Relaxed structures: I4/mmm In(110) on Fm-3m RbBr(100)

2 cells of In(110) on 1 of RbBr(100), with [001] along [011]; the film is strained by +3.7% and +2.7% in the plane and −4.9% along its normal. The learned potential PET-MAD placed the film on the substrate, for up to three pairs of terminations. DFT then relaxed up to 6 Å on each side of the interface, with the rest of the substrate held and the rest of the film rigid, and the same atoms of each slab alone.

The interface (6 Br, 10 In and 6 Rb atoms), relaxed in r2SCAN+rVV10:
22
Lattice="4.8483 0 0 0 4.8483 0 0 0 43.2" pbc="T T F"
Rb 2.424 2.425 6.92
Br 4.847 4.847 6.919
Rb 0.011 0.009 10.334
Br 2.419 2.424 10.342
Br 0 0 13.774
Rb 2.424 2.424 13.774
Rb 0 0 17.202
Br 2.424 2.424 17.202
Rb 2.424 2.417 20.634
Br 0 4.841 20.634
Rb 4.84 4.845 24.036
Br 2.416 2.421 24.066
In 2.434 0.011 27.431
In 4.835 2.437 27.429
In 0.032 0.009 29.614
In 2.448 2.433 29.616
In 2.477 0.004 31.695
In 0.053 2.428 31.695
In 2.478 2.423 33.915
In 0.054 4.847 33.915
In 2.478 0.003 36.135
In 0.054 2.427 36.135

The slab of Fm-3m RbBr(100) alone (6 Br and 6 Rb atoms), relaxed in r2SCAN+rVV10:
12
Lattice="4.8483 0 0 0 4.8483 0 0 0 30.24" pbc="T T F"
Rb 2.424 2.425 6.551
Br 4.847 4.847 6.55
Rb 0.011 0.009 9.965
Br 2.419 2.424 9.973
Br 0 0 13.405
Rb 2.424 2.424 13.405
Rb 0 0 16.833
Br 2.424 2.424 16.833
Br 0 0 20.265
Rb 2.425 2.423 20.267
Br 2.424 2.422 23.69
Rb 0 4.846 23.69

The strained slab of I4/mmm In(110) alone (10 In atoms), relaxed in r2SCAN+rVV10:
10
Lattice="4.8483 0 0 0 4.8483 0 0 0 22.4" pbc="T T F"
In 2.437 0.019 6.909
In 4.842 2.443 6.911
In 0.041 0.015 9.122
In 2.46 2.439 9.123
In 2.498 0.007 11.209
In 0.074 2.431 11.209
In 0.075 0.002 13.429
In 2.499 2.426 13.429
In 2.5 0.006 15.649
In 0.076 2.43 15.649
